Relaxed surfaces of ScZr2N3 (Immm)

Miller indices refer to the conventional cell with roughly a = 3.2 Å, b = 4.6 Å, c = 9.8 Å. A slab's termination, or an adsorbate's site, needn't be the most stable one. Unless it was free, the lattice is the bulk crystal's, which may come from another functional.

A (103) slab with O added as an adsorbate (24 N, 1 O, 8 Sc and 16 Zr atoms), relaxed in r2SCAN with the first 24 atoms held:
49
Lattice="2.2751 6.8361 0 -9.1005 0 0 0 0 21.8665" pbc="T T F"
Sc -6.825 2.287 6.347
N -4.55 2.29 6.259
Sc -2.275 2.287 6.347
N 0 2.29 6.259
N -6.825 4.573 6.255
N -2.275 4.573 6.255
N -4.55 6.832 6.274
N 0 6.832 6.274
Zr -4.55 0.028 6.383
Zr 0 0.028 6.383
Zr -4.55 4.553 6.385
Zr 0 4.553 6.385
N -4.55 0.004 8.464
N 0 0.004 8.464
N -6.825 2.27 8.461
N -2.275 2.27 8.461
N -4.55 4.607 8.497
N 0 4.607 8.497
Sc -6.825 0.048 8.598
Sc -2.275 0.048 8.598
Zr -4.55 2.287 8.59
Zr 0 2.287 8.59
Zr -6.825 4.545 8.601
Zr -2.275 4.545 8.601
Zr -4.497 0.038 10.786
N -2.275 0.013 10.806
Zr -0.054 0.035 10.787
Zr -6.831 2.305 10.785
Zr -2.27 2.272 10.811
Sc -4.545 4.561 10.785
Sc -0.005 4.597 10.805
N -6.825 0.005 10.904
N -4.548 2.314 10.917
N -0.002 2.308 10.913
N -6.83 4.583 10.917
N -2.271 4.584 10.925
Zr -6.825 0.031 13.006
Sc -4.55 2.314 13.04
Sc -0.001 2.31 13.042
Zr -6.843 4.571 13.009
Zr -2.259 4.569 13.016
N -9.065 0.008 13.061
N -4.589 0.02 13.063
N -6.826 2.298 13.084
N -2.276 2.352 13.057
N -4.552 4.601 13.085
N 0.002 4.556 13.066
Zr -2.277 0.047 13.561
O -2.276 0.044 15.342

A (103) slab with O added as an adsorbate (24 N, 1 O, 8 Sc and 16 Zr atoms), relaxed in r2SCAN with the first 24 atoms held:
49
Lattice="2.2751 6.8361 0 -9.1005 0 0 0 0 21.8665" pbc="T T F"
Sc -6.825 2.287 6.347
N -4.55 2.29 6.259
Sc -2.275 2.287 6.347
N 0 2.29 6.259
N -6.825 4.573 6.255
N -2.275 4.573 6.255
N -4.55 6.832 6.274
N 0 6.832 6.274
Zr -4.55 0.028 6.383
Zr 0 0.028 6.383
Zr -4.55 4.553 6.385
Zr 0 4.553 6.385
N -4.55 0.004 8.464
N 0 0.004 8.464
N -6.825 2.27 8.461
N -2.275 2.27 8.461
N -4.55 4.607 8.497
N 0 4.607 8.497
Sc -6.825 0.048 8.598
Sc -2.275 0.048 8.598
Zr -4.55 2.287 8.59
Zr 0 2.287 8.59
Zr -6.825 4.545 8.601
Zr -2.275 4.545 8.601
Zr -4.507 0.031 10.781
Zr -0.019 0.01 10.783
Zr -2.279 2.27 10.796
Zr -6.819 2.354 10.795
Sc -4.582 4.559 10.797
Sc 0.008 4.57 10.792
N -6.806 0.014 10.885
N -2.269 0.004 10.926
N -4.548 2.312 10.93
N 0.005 2.302 10.869
N -2.301 4.571 10.893
N -6.826 4.585 10.955
N -8.958 0.134 12.911
N -0.127 4.478 12.902
Zr -6.817 0.046 12.986
Sc 0.003 2.314 12.987
Zr -2.267 4.545 12.977
N -6.819 2.333 13.116
Sc -4.55 2.311 13.054
N -2.273 2.269 13.11
N -4.578 4.624 13.13
N -2.238 6.83 13.123
Zr -6.909 4.654 13.254
Zr 0.086 6.773 13.277
O 1.133 5.737 14.667

A (103) slab (24 N, 8 Sc and 16 Zr atoms), relaxed in r2SCAN with the first 24 atoms held:
48
Lattice="2.2751 6.8361 0 -9.1005 0 0 0 0 21.8665" pbc="T T F"
Sc -6.825 2.287 6.347
N -4.55 2.29 6.259
Sc -2.275 2.287 6.347
N 0 2.29 6.259
N -6.825 4.573 6.255
N -2.275 4.573 6.255
N -4.55 6.832 6.274
N 0 6.832 6.274
Zr -4.55 0.028 6.383
Zr 0 0.028 6.383
Zr -4.55 4.553 6.385
Zr 0 4.553 6.385
N -4.55 0.004 8.464
N 0 0.004 8.464
N -6.825 2.27 8.461
N -2.275 2.27 8.461
N -4.55 4.607 8.497
N 0 4.607 8.497
Sc -6.825 0.048 8.598
Sc -2.275 0.048 8.598
Zr -4.55 2.287 8.59
Zr 0 2.287 8.59
Zr -6.825 4.545 8.601
Zr -2.275 4.545 8.601
Zr -4.551 0.052 10.761
Zr 0 0.052 10.761
Zr -6.824 2.313 10.773
Zr -2.274 2.313 10.773
Sc -4.55 4.554 10.765
Sc 0 4.554 10.765
N -4.549 2.327 10.912
N 0.001 2.327 10.912
N -6.826 4.592 10.907
N -2.275 4.591 10.907
N -4.551 6.834 10.879
N -0.001 6.834 10.88
Zr -6.826 0.042 12.987
Zr -2.276 0.042 12.988
Sc -4.55 2.313 13.022
Sc 0.001 2.312 13.022
Zr -6.825 4.573 12.988
Zr -2.275 4.573 12.988
N -4.55 0.024 13.109
N 0 0.024 13.109
N -6.825 2.307 13.102
N -2.275 2.307 13.102
N -4.55 4.601 13.097
N 0 4.601 13.097

A (103) slab (24 N, 8 Sc and 16 Zr atoms), relaxed in HSE06+D4 with the first 24 atoms held:
48
Lattice="2.2751 6.8361 0 -9.1005 0 0 0 0 21.8665" pbc="T T F"
Sc -6.825 2.287 6.347
N -4.55 2.29 6.259
Sc -2.275 2.287 6.347
N 0 2.29 6.259
N -6.825 4.573 6.255
N -2.275 4.573 6.255
N -4.55 6.832 6.274
N 0 6.832 6.274
Zr -4.55 0.028 6.383
Zr 0 0.028 6.383
Zr -4.55 4.553 6.385
Zr 0 4.553 6.385
N -4.55 0.004 8.464
N 0 0.004 8.464
N -6.825 2.27 8.461
N -2.275 2.27 8.461
N -4.55 4.607 8.497
N 0 4.607 8.497
Sc -6.825 0.048 8.598
Sc -2.275 0.048 8.598
Zr -4.55 2.287 8.59
Zr 0 2.287 8.59
Zr -6.825 4.545 8.601
Zr -2.275 4.545 8.601
Zr -4.55 0.051 10.727
Zr 0 0.051 10.727
Zr -6.826 2.316 10.742
Zr -2.276 2.316 10.742
Sc -4.55 4.552 10.733
Sc 0 4.552 10.733
N -6.826 0.004 10.842
N -2.275 0.004 10.842
N -4.551 2.323 10.875
N -0.001 2.323 10.875
N -6.826 4.591 10.871
N -2.275 4.591 10.871
Zr -6.825 0.046 12.925
Zr -2.275 0.046 12.925
Zr -6.826 4.573 12.925
Zr -2.276 4.573 12.925
Sc -4.551 2.309 12.958
Sc -0.001 2.309 12.958
N -4.552 4.609 13.032
N -0.002 4.609 13.032
N -4.55 0.017 13.054
N 0 0.017 13.054
N -6.825 2.308 13.055
N -2.275 2.308 13.055

A (103) slab with O added as an adsorbate (24 N, 1 O, 8 Sc and 16 Zr atoms), relaxed in HSE06+D4 with the first 24 atoms held:
49
Lattice="2.2751 6.8361 0 -9.1005 0 0 0 0 21.8665" pbc="T T F"
Sc -6.825 2.287 6.347
N -4.55 2.29 6.259
Sc -2.275 2.287 6.347
N 0 2.29 6.259
N -6.825 4.573 6.255
N -2.275 4.573 6.255
N -4.55 6.832 6.274
N 0 6.832 6.274
Zr -4.55 0.028 6.383
Zr 0 0.028 6.383
Zr -4.55 4.553 6.385
Zr 0 4.553 6.385
N -4.55 0.004 8.464
N 0 0.004 8.464
N -6.825 2.27 8.461
N -2.275 2.27 8.461
N -4.55 4.607 8.497
N 0 4.607 8.497
Sc -6.825 0.048 8.598
Sc -2.275 0.048 8.598
Zr -4.55 2.287 8.59
Zr 0 2.287 8.59
Zr -6.825 4.545 8.601
Zr -2.275 4.545 8.601
Zr -4.499 0.041 10.749
Zr -0.052 0.036 10.749
Zr -6.833 2.304 10.748
Sc -4.544 4.559 10.749
N -2.275 0.015 10.784
Zr -2.274 2.269 10.774
Sc -0.004 4.598 10.77
N -6.826 0.006 10.867
N -4.548 2.315 10.883
N -0.004 2.307 10.876
N -6.83 4.581 10.882
N -2.271 4.583 10.889
Zr -6.825 0.032 12.943
Zr -6.842 4.573 12.944
N -9.059 0.001 13.005
N -4.595 0.015 13.004
N -6.827 2.3 13.027
Sc -4.551 2.312 12.975
Sc 0 2.311 12.976
N -2.277 2.36 12.998
N -4.552 4.608 13.021
Zr -2.261 4.57 12.951
N 0.002 4.556 13.002
Zr -2.276 0.045 13.476
O -2.279 0.041 15.244

A (103) slab with N added as an adsorbate (25 N, 8 Sc and 16 Zr atoms), relaxed in r2SCAN with the first 24 atoms held:
49
Lattice="2.2751 6.8361 0 -9.1005 0 0 0 0 21.8665" pbc="T T F"
Sc -6.825 2.287 6.347
N -4.55 2.29 6.259
Sc -2.275 2.287 6.347
N 0 2.29 6.259
N -6.825 4.573 6.255
N -2.275 4.573 6.255
N -4.55 6.832 6.274
N 0 6.832 6.274
Zr -4.55 0.028 6.383
Zr 0 0.028 6.383
Zr -4.55 4.553 6.385
Zr 0 4.553 6.385
N -4.55 0.004 8.464
N 0 0.004 8.464
N -6.825 2.27 8.461
N -2.275 2.27 8.461
N -4.55 4.607 8.497
N 0 4.607 8.497
Sc -6.825 0.048 8.598
Sc -2.275 0.048 8.598
Zr -4.55 2.287 8.59
Zr 0 2.287 8.59
Zr -6.825 4.545 8.601
Zr -2.275 4.545 8.601
Zr -4.544 0.038 10.768
Zr -0.007 0.039 10.764
Zr -6.826 2.324 10.785
Zr -2.274 2.311 10.786
Sc -4.549 4.558 10.775
Sc -0.002 4.574 10.768
N -6.827 0.006 10.892
N -2.275 0.024 10.885
N -4.549 2.32 10.916
N 0 2.298 10.915
N -6.807 4.586 10.925
N -2.293 4.588 10.929
N 0.001 4.557 12.799
Zr -6.826 0.039 12.998
Sc -4.544 2.314 13.032
N -4.56 0.029 13.089
N 0.01 0.035 13.091
N -6.827 2.31 13.098
N -2.274 2.294 13.102
Sc -0.006 2.303 13.064
Zr -6.843 4.578 13.074
N -4.548 4.602 13.117
Zr -2.256 4.58 13.078
Zr -0.002 6.831 13.095
N -0.008 4.808 14.19

A (103) slab with N added as an adsorbate (25 N, 8 Sc and 16 Zr atoms), relaxed in r2SCAN with the first 24 atoms held:
49
Lattice="2.2751 6.8361 0 -9.1005 0 0 0 0 21.8665" pbc="T T F"
Sc -6.825 2.287 6.347
N -4.55 2.29 6.259
Sc -2.275 2.287 6.347
N 0 2.29 6.259
N -6.825 4.573 6.255
N -2.275 4.573 6.255
N -4.55 6.832 6.274
N 0 6.832 6.274
Zr -4.55 0.028 6.383
Zr 0 0.028 6.383
Zr -4.55 4.553 6.385
Zr 0 4.553 6.385
N -4.55 0.004 8.464
N 0 0.004 8.464
N -6.825 2.27 8.461
N -2.275 2.27 8.461
N -4.55 4.607 8.497
N 0 4.607 8.497
Sc -6.825 0.048 8.598
Sc -2.275 0.048 8.598
Zr -4.55 2.287 8.59
Zr 0 2.287 8.59
Zr -6.825 4.545 8.601
Zr -2.275 4.545 8.601
Zr -4.532 0.021 10.772
Zr -0.011 0.041 10.758
Zr -6.818 2.302 10.781
Zr -2.279 2.315 10.78
Sc -4.541 4.554 10.777
Sc -0.007 4.555 10.777
N -6.834 0.004 10.911
N -2.271 0.003 10.911
N -4.551 2.328 10.925
N 0 2.309 10.91
N -6.825 4.582 10.907
N -2.275 4.578 10.923
N -4.575 0.074 12.883
Zr -6.869 0.03 13.038
Sc -0.008 2.309 13.024
Zr -6.836 4.555 12.992
Zr -2.299 0.014 13.107
N -0.015 0.013 13.122
N -6.826 2.295 13.105
Sc -4.541 2.348 13.055
N -2.282 2.317 13.098
N -4.556 4.599 13.099
Zr -2.25 4.606 13.099
N 0.023 4.566 13.062
N -2.014 6.553 14.23

A (103) slab with H added as an adsorbate (1 H, 24 N, 8 Sc and 16 Zr atoms), relaxed in HSE06+D4 with the first 24 atoms held:
49
Lattice="2.2751 6.8361 0 -9.1005 0 0 0 0 21.8665" pbc="T T F"
Sc -6.825 2.287 6.347
N -4.55 2.29 6.259
Sc -2.275 2.287 6.347
N 0 2.29 6.259
N -6.825 4.573 6.255
N -2.275 4.573 6.255
N -4.55 6.832 6.274
N 0 6.832 6.274
Zr -4.55 0.028 6.383
Zr 0 0.028 6.383
Zr -4.55 4.553 6.385
Zr 0 4.553 6.385
N -4.55 0.004 8.464
N 0 0.004 8.464
N -6.825 2.27 8.461
N -2.275 2.27 8.461
N -4.55 4.607 8.497
N 0 4.607 8.497
Sc -6.825 0.048 8.598
Sc -2.275 0.048 8.598
Zr -4.55 2.287 8.59
Zr 0 2.287 8.59
Zr -6.825 4.545 8.601
Zr -2.275 4.545 8.601
Zr -9.064 0.043 10.737
Zr -4.586 0.041 10.738
Zr -2.28 2.314 10.743
Sc 0.003 4.553 10.74
N -6.826 0.012 10.835
Zr -6.824 2.292 10.753
Sc -4.552 4.577 10.753
N -2.275 0.007 10.858
N -4.552 2.311 10.878
N -0.001 2.316 10.884
N -6.823 4.585 10.887
N -2.277 4.585 10.884
Zr -2.275 0.036 12.929
Zr -6.816 4.575 12.939
Zr -2.287 4.572 12.94
N -4.537 0.014 13.011
N -0.014 0.017 13.012
N -6.825 2.316 13.014
Sc -4.551 2.309 12.968
N -2.276 2.3 13.038
Sc 0 2.31 12.973
N -4.551 4.588 12.999
N 0 4.608 13.028
Zr -6.825 0.049 13.152
H -4.551 6.835 15.087

A (103) slab with N added as an adsorbate (25 N, 8 Sc and 16 Zr atoms), relaxed in HSE06+D4 with the first 24 atoms held:
49
Lattice="2.2751 6.8361 0 -9.1005 0 0 0 0 21.8665" pbc="T T F"
Sc -6.825 2.287 6.347
N -4.55 2.29 6.259
Sc -2.275 2.287 6.347
N 0 2.29 6.259
N -6.825 4.573 6.255
N -2.275 4.573 6.255
N -4.55 6.832 6.274
N 0 6.832 6.274
Zr -4.55 0.028 6.383
Zr 0 0.028 6.383
Zr -4.55 4.553 6.385
Zr 0 4.553 6.385
N -4.55 0.004 8.464
N 0 0.004 8.464
N -6.825 2.27 8.461
N -2.275 2.27 8.461
N -4.55 4.607 8.497
N 0 4.607 8.497
Sc -6.825 0.048 8.598
Sc -2.275 0.048 8.598
Zr -4.55 2.287 8.59
Zr 0 2.287 8.59
Zr -6.825 4.545 8.601
Zr -2.275 4.545 8.601
Zr -4.547 0.037 10.728
Zr -0.016 0.04 10.73
Zr -6.835 2.321 10.744
Sc -4.534 4.557 10.736
N -6.827 0.013 10.848
Zr -2.282 2.311 10.753
Sc -0.029 4.578 10.753
N -2.278 0.018 10.854
N -4.559 2.319 10.872
N -0.004 2.307 10.883
N -6.815 4.579 10.88
N -2.287 4.584 10.886
Zr -6.82 0.054 12.927
N 0.034 4.54 12.87
Zr -6.774 4.57 12.94
N -0.008 0.006 13.04
N -4.599 0.068 12.99
N -6.827 2.308 13.049
Sc -4.549 2.308 12.957
N -2.275 2.293 13.045
Sc -0.014 2.266 12.971
N -4.544 4.615 13.047
Zr -2.249 4.595 13.037
Zr -0.038 6.831 13.037
N -0.408 5.009 14.164

A (103) slab with O added as an adsorbate (24 N, 1 O, 8 Sc and 16 Zr atoms), relaxed in RPBE with the first 24 atoms held:
49
Lattice="2.2925 6.8924 0 -9.1701 0 0 0 0 21.9217" pbc="T T F"
N -4.585 2.314 6.249
N 0 2.314 6.249
N -6.878 4.619 6.247
N -2.293 4.619 6.247
N -4.585 6.89 6.26
N 0 6.89 6.26
Zr -4.585 0.032 6.391
Zr 0 0.032 6.391
Sc -6.878 2.312 6.353
Sc -2.293 2.312 6.353
Zr -4.585 4.597 6.392
Zr 0 4.597 6.392
N -4.585 0.013 8.489
N 0 0.013 8.489
N -6.878 2.297 8.489
N -2.293 2.297 8.489
N -4.585 4.644 8.521
N 0 4.644 8.521
Sc -6.878 0.051 8.617
Sc -2.293 0.051 8.617
Zr -4.585 2.312 8.603
Zr 0 2.312 8.603
Zr -6.878 4.588 8.616
Zr -2.293 4.588 8.616
Zr -9.113 0.044 10.825
N -6.877 0.021 10.841
Zr -4.641 0.04 10.827
Zr -2.299 2.326 10.827
Sc -4.589 4.643 10.844
Sc 0.006 4.604 10.822
N -2.291 0.012 10.938
Zr -6.871 2.29 10.855
N -4.587 2.33 10.945
N 0.003 2.336 10.947
N -2.297 4.624 10.948
N -6.872 4.624 10.957
N -4.546 0.009 13.129
Zr -2.291 0.035 13.052
N -0.038 0.022 13.13
Sc -4.583 2.336 13.094
N -2.291 2.322 13.147
Sc 0 2.338 13.089
N -6.877 2.38 13.121
Zr -6.862 4.612 13.062
N -4.581 4.6 13.137
Zr -2.306 4.616 13.055
N 0 4.645 13.151
Zr -6.877 0.052 13.649
O -6.874 0.065 15.443

A (103) slab with O added as an adsorbate (24 N, 1 O, 8 Sc and 16 Zr atoms), relaxed in RPBE with the first 24 atoms held:
49
Lattice="2.2925 6.8924 0 -9.1701 0 0 0 0 21.9217" pbc="T T F"
N -4.585 2.314 6.249
N 0 2.314 6.249
N -6.878 4.619 6.247
N -2.293 4.619 6.247
N -4.585 6.89 6.26
N 0 6.89 6.26
Zr -4.585 0.032 6.391
Zr 0 0.032 6.391
Sc -6.878 2.312 6.353
Sc -2.293 2.312 6.353
Zr -4.585 4.597 6.392
Zr 0 4.597 6.392
N -4.585 0.013 8.489
N 0 0.013 8.489
N -6.878 2.297 8.489
N -2.293 2.297 8.489
N -4.585 4.644 8.521
N 0 4.644 8.521
Sc -6.878 0.051 8.617
Sc -2.293 0.051 8.617
Zr -4.585 2.312 8.603
Zr 0 2.312 8.603
Zr -6.878 4.588 8.616
Zr -2.293 4.588 8.616
Zr -4.541 0.034 10.819
Zr -0.02 0.013 10.826
Zr -2.295 2.292 10.837
Zr -6.872 2.377 10.835
Sc -4.616 4.601 10.833
Sc 0.009 4.613 10.834
N -6.858 0.021 10.92
N 0.005 2.324 10.9
N -2.317 4.612 10.925
N -2.287 0.011 10.963
N -4.582 2.333 10.959
N -6.877 4.624 10.991
N -9.021 0.138 12.967
Zr -6.866 0.05 13.033
Sc 0.003 2.336 13.038
N -0.134 4.518 12.963
Zr -2.286 4.586 13.024
Sc -4.581 2.33 13.105
N -2.29 2.293 13.171
N -6.868 2.356 13.178
N -4.611 4.669 13.197
N -2.253 6.886 13.186
Zr -6.96 4.697 13.305
Zr 0.087 6.83 13.331
O 1.144 5.787 14.735

A (103) slab (24 N, 8 Sc and 16 Zr atoms), relaxed in RPBE with the first 24 atoms held:
48
Lattice="2.2925 6.8924 0 -9.1701 0 0 0 0 21.9217" pbc="T T F"
N -4.585 2.314 6.249
N 0 2.314 6.249
N -6.878 4.619 6.247
N -2.293 4.619 6.247
N -4.585 6.89 6.26
N 0 6.89 6.26
Zr -4.585 0.032 6.391
Zr 0 0.032 6.391
Sc -6.878 2.312 6.353
Sc -2.293 2.312 6.353
Zr -4.585 4.597 6.392
Zr 0 4.597 6.392
N -4.585 0.013 8.489
N 0 0.013 8.489
N -6.878 2.297 8.489
N -2.293 2.297 8.489
N -4.585 4.644 8.521
N 0 4.644 8.521
Sc -6.878 0.051 8.617
Sc -2.293 0.051 8.617
Zr -4.585 2.312 8.603
Zr 0 2.312 8.603
Zr -6.878 4.588 8.616
Zr -2.293 4.588 8.616
Zr -4.585 0.054 10.801
Zr -0.001 0.054 10.801
Zr -6.876 2.334 10.816
Zr -2.292 2.334 10.816
Sc -4.585 4.597 10.802
Sc 0 4.597 10.802
N -6.878 0.005 10.909
N -2.293 0.005 10.91
N -4.584 2.347 10.938
N 0.001 2.347 10.938
N -6.878 4.63 10.936
N -2.293 4.63 10.936
Zr -6.878 0.044 13.033
Zr -2.293 0.044 13.034
Zr -6.878 4.616 13.033
Zr -2.292 4.616 13.034
Sc -4.584 2.333 13.07
Sc 0 2.334 13.07
N -4.585 0.025 13.173
N 0.001 0.025 13.173
N -6.877 2.331 13.165
N -2.292 2.331 13.165
N -4.585 4.645 13.164
N 0 4.645 13.165

A (010) slab with O added as an adsorbate (24 N, 1 O, 8 Sc and 16 Zr atoms), relaxed in RPBE with the first 24 atoms held:
49
Lattice="6.4876 0 0 0 9.7632 0 0 0 21.8776" pbc="T T F"
N 1.622 4.882 6.202
N 4.866 4.882 6.202
Sc 0 0 6.343
Sc 3.244 0 6.343
N 1.622 1.635 6.258
N 4.866 1.635 6.258
N 1.622 8.128 6.258
N 4.866 8.128 6.258
Zr 0 3.256 6.363
Zr 3.244 3.256 6.363
Zr 0 6.508 6.363
Zr 3.244 6.508 6.363
N 0 0 8.491
N 3.244 0 8.491
N 0 3.286 8.452
N 3.244 3.286 8.452
N 0 6.478 8.452
N 3.244 6.478 8.452
Zr 1.622 1.61 8.602
Zr 4.866 1.61 8.602
Sc 1.622 4.882 8.577
Sc 4.866 4.882 8.577
Zr 1.622 8.153 8.602
Zr 4.866 8.153 8.602
Sc 0.031 0.044 10.839
Sc 3.213 0.044 10.839
N 1.622 1.632 10.837
Zr 0.021 3.253 10.821
Zr 3.223 3.253 10.822
Zr 3.247 6.49 10.785
Zr 6.485 6.49 10.785
N 4.866 1.609 10.949
N 1.622 4.88 10.906
N 4.866 4.879 10.898
N 1.622 8.171 10.939
N 4.866 8.164 10.932
Zr 1.622 8.142 13.036
Zr 4.866 8.15 13.024
Zr 4.866 1.639 13.05
N 3.279 3.275 13.08
N 6.453 3.275 13.081
Sc 1.622 4.883 13.065
Sc 4.866 4.882 13.065
N 0.006 6.529 13.101
N 3.239 6.529 13.101
N 3.271 9.737 13.144
N 6.461 9.737 13.145
Zr 1.622 1.638 13.623
O 1.627 1.663 15.418

A (010) slab with O added as an adsorbate (24 N, 1 O, 8 Sc and 16 Zr atoms), relaxed in RPBE with the first 24 atoms held:
49
Lattice="6.4876 0 0 0 9.7632 0 0 0 21.8776" pbc="T T F"
N 1.622 4.882 6.202
N 4.866 4.882 6.202
Sc 0 0 6.343
Sc 3.244 0 6.343
N 1.622 1.635 6.258
N 4.866 1.635 6.258
N 1.622 8.128 6.258
N 4.866 8.128 6.258
Zr 0 3.256 6.363
Zr 3.244 3.256 6.363
Zr 0 6.508 6.363
Zr 3.244 6.508 6.363
N 0 0 8.491
N 3.244 0 8.491
N 0 3.286 8.452
N 3.244 3.286 8.452
N 0 6.478 8.452
N 3.244 6.478 8.452
Zr 1.622 1.61 8.602
Zr 4.866 1.61 8.602
Sc 1.622 4.882 8.577
Sc 4.866 4.882 8.577
Zr 1.622 8.153 8.602
Zr 4.866 8.153 8.602
Sc 0 0.042 10.838
Sc 3.244 0.058 10.849
Zr 3.244 3.226 10.825
Zr 0 3.257 10.819
Zr 0 6.492 10.758
Zr 3.244 6.486 10.761
N 1.627 4.883 10.875
N 4.861 4.883 10.875
N 1.631 8.158 10.908
N 4.857 8.158 10.908
N 1.625 1.615 10.994
N 4.863 1.615 10.994
N 0 3.447 12.94
Sc 1.616 4.899 13.026
Sc 4.871 4.899 13.026
Zr 1.616 8.129 12.998
Zr 4.871 8.129 12.998
N 0 9.589 12.978
N 0 6.533 13.087
N 3.244 6.525 13.079
N 3.244 0.001 13.238
N 3.244 3.236 13.167
Zr 1.523 1.644 13.307
Zr 4.965 1.644 13.307
O 0 1.644 14.707

A (010) slab (24 N, 8 Sc and 16 Zr atoms), relaxed in RPBE with the first 24 atoms held:
48
Lattice="6.4876 0 0 0 9.7632 0 0 0 21.8776" pbc="T T F"
N 1.622 4.882 6.202
N 4.866 4.882 6.202
Sc 0 0 6.343
Sc 3.244 0 6.343
N 1.622 1.635 6.258
N 4.866 1.635 6.258
N 1.622 8.128 6.258
N 4.866 8.128 6.258
Zr 0 3.256 6.363
Zr 3.244 3.256 6.363
Zr 0 6.508 6.363
Zr 3.244 6.508 6.363
N 0 0 8.491
N 3.244 0 8.491
N 0 3.286 8.452
N 3.244 3.286 8.452
N 0 6.478 8.452
N 3.244 6.478 8.452
Zr 1.622 1.61 8.602
Zr 4.866 1.61 8.602
Sc 1.622 4.882 8.577
Sc 4.866 4.882 8.577
Zr 1.622 8.153 8.602
Zr 4.866 8.153 8.602
Sc 0 0 10.798
Sc 3.244 0 10.798
Zr 0 3.27 10.77
Zr 3.244 3.27 10.771
Zr 0 6.493 10.771
Zr 3.244 6.493 10.771
N 1.622 1.597 10.925
N 4.866 1.598 10.925
N 1.622 4.881 10.888
N 4.866 4.882 10.888
N 1.622 8.166 10.925
N 4.866 8.165 10.925
Zr 1.622 1.629 13.014
Zr 4.866 1.629 13.014
Sc 1.622 4.882 13.035
Sc 4.866 4.882 13.035
Zr 1.622 8.133 13.014
Zr 4.866 8.133 13.014
N 0.001 3.243 13.124
N 3.244 3.243 13.124
N 0 6.519 13.124
N 3.244 6.52 13.124
N 0 0 13.18
N 3.244 0 13.179
